Relaxed point defects in NiSi (P213)

Each is one defect in a periodic cell, named by the atoms that it adds and removes. Nearby atoms may have rearranged, and its site needn't be the most stable one. Unless it was free, the lattice is the bulk crystal's, which may come from another functional.

One interstitial Co atom (CoNi32Si32), relaxed in r2SCAN with the lattice free:
65
Lattice="8.9698 0.0558 -0.0663 0.0559 8.9765 0.0541 8.9596 9.0863 9.014" pbc="T T T"
Si 2.601 4.123 0.39
Ni 9.407 0.674 0.467
Si 7.15 4.103 0.453
Ni 4.954 4.961 0.475
Si 2.723 8.602 0.493
Si 7.218 8.634 0.463
Ni 4.993 9.487 0.502
Co 9.354 4.935 0.618
Si 6.283 1.881 1.766
Ni 8.482 2.732 1.835
Ni 4.003 2.76 1.764
Si 1.827 6.293 1.809
Si 6.331 6.319 1.825
Ni 4.109 7.257 1.84
Si 10.853 10.877 1.838
Ni 8.487 7.258 1.932
Ni 6.251 4.065 2.714
Ni 10.772 4.075 2.681
Si 4.072 4.934 2.665
Si 8.534 4.942 2.741
Ni 6.293 8.593 2.691
Ni 10.766 8.594 2.687
Si 4.063 9.458 2.706
Si 8.554 9.491 2.744
Ni 11.74 6.368 3.835
Ni 11.713 10.839 4.03
Ni 7.188 6.295 4.056
Si 4.972 7.238 4.081
Si 9.435 7.228 4.094
Ni 7.191 10.861 4.076
Si 4.933 11.735 4.118
Si 9.456 11.741 4.123
Ni 13.887 5.09 4.913
Si 11.683 8.62 4.882
Si 7.112 8.665 4.9
Ni 13.893 9.555 4.912
Si 11.694 13.114 4.898
Ni 9.471 9.511 4.959
Si 7.16 13.075 5.012
Ni 9.405 13.965 5.092
Si 11.099 6.394 5.978
Ni 8.386 7.415 6.151
Ni 13.141 7.347 6.29
Si 10.844 10.773 6.32
Si 15.271 10.874 6.283
Ni 8.555 11.627 6.302
Ni 13.037 11.736 6.258
Si 6.394 15.317 6.408
Ni 10.875 12.907 7.112
Ni 10.795 8.523 7.155
Ni 15.25 8.655 7.209
Si 8.557 9.457 7.239
Si 13.019 9.511 7.203
Ni 15.099 13.079 7.211
Si 12.98 14.015 7.219
Si 8.287 13.651 7.294
Ni 9.815 15.026 7.569
Ni 16.159 10.933 8.499
Ni 11.673 10.887 8.581
Si 13.858 11.78 8.592
Ni 16.256 15.459 8.598
Si 14.016 16.296 8.647
Si 9.425 11.85 8.652
Ni 11.884 15.472 8.704
Si 9.446 16.514 8.969
